Computed properties of SrLaNb2O6 (I-42m)

SrLaNb2O6 was derived from SrLaTi2O6 (I-42m; itself a constructed crystal) by replacing Ti by Nb.

Method
We optimised the atoms and lattice with plane-wave r2SCAN in our DFT code, keeping the symmetry. We then ran the hybrid HSE06 (our DFT code) on the result. For comparison we relaxed it with PBEsol (our DFT code) and the machine-learned potential MACE-MPA-0.

Computing times, on virtual CPUs of a shared AMD EPYC server
Method | k-points | One run
r2SCAN (our DFT code) | 8×8×8 | 66 s on 1 CPU
r2SCAN (VASP) | 8×8×8 | not given
PBEsol (our DFT code) | 8×8×8 | 44 s on 1 CPU
r2SCAN+rVV10 (our DFT code) | 8×8×8 | 69 s on 2 CPUs
r2SCAN-L (VASP) | 8×8×8 | not given
HSE06 (our DFT code) | 8×8×8 | 60 s on 8 CPUs
MACE-MPA-0 | n/a | under 1 s on 1 CPU
PBEsol+DMFT (w2dynamics) | 8×8×8 | not given
One run is the wall time to compute the 10-atom cell from scratch, at fixed geometry with those k-points, plus any analysis of its bands, orbitals and charges, which differs between methods. DMFT's k-points and times are for primitive cells, which can have fewer atoms, and one run covers its bands and all the iterations of its loop.

A machine-learned potential finds that this structure, once disturbed, distorts and gains at least 16 meV per atom. HSE06 tends to make a metal's bands too wide and its moments too large, so a GGA is often nearer to measurement. The density of states is a broadened average over interpolated bands, and can be 20% or more from the value at the Fermi level itself.

Properties
Formation energy (eV/atom): r2SCAN gives −3.053, PBEsol gives −2.896, MACE-MPA-0 gives −2.923
Volume per atom (Å³): r2SCAN gives 13.16, PBEsol gives 12.91, MACE-MPA-0 gives 13.39
Density of states at E_F (states/eV per atom): r2SCAN gives 0.36, HSE06 gives 0.28, PBEsol gives 0.36
Highest phonon at Γ (cm⁻¹): PBEsol gives 687, MACE-MPA-0 gives 593

It has no band gap in r2SCAN, and the states at the Fermi level are mainly Nb d. It has none in HSE06 either. Dynamical mean-field theory (PBEsol+DMFT in w2dynamics; U = 3.1 eV and J = 0.48 eV on Nb d; a static U of 8 eV on O p; no 4f states) describes the paramagnet at 600 K. Such results depend on U and J, and some true Mott insulators stay metals. The paramagnet is a Fermi liquid. It has a mass enhancement of 1.3 and no large unscreened d moment.

Stability
At 0 K, PBEsol finds it unstable, with imaginary vibration at the zone centre (down to 67i cm⁻¹).

Structure
The crystal is tetragonal (I-42m). Its primitive cell in POSCAR format:
SrLaNb2O6
1.0
-2.8364 2.8364 4.0893
2.8364 -2.8364 4.0893
2.8364 2.8364 -4.0893
O Nb Sr La
6 2 1 1
Direct
0 0.5 0.5
0.5 0 0.5
0.0459 0.4552 0
0.5448 0.5448 0.5908
0.4552 0.0459 0
0.9541 0.9541 0.4092
0.25 0.75 0.5
0.75 0.25 0.5
0 0 0
0.5 0.5 0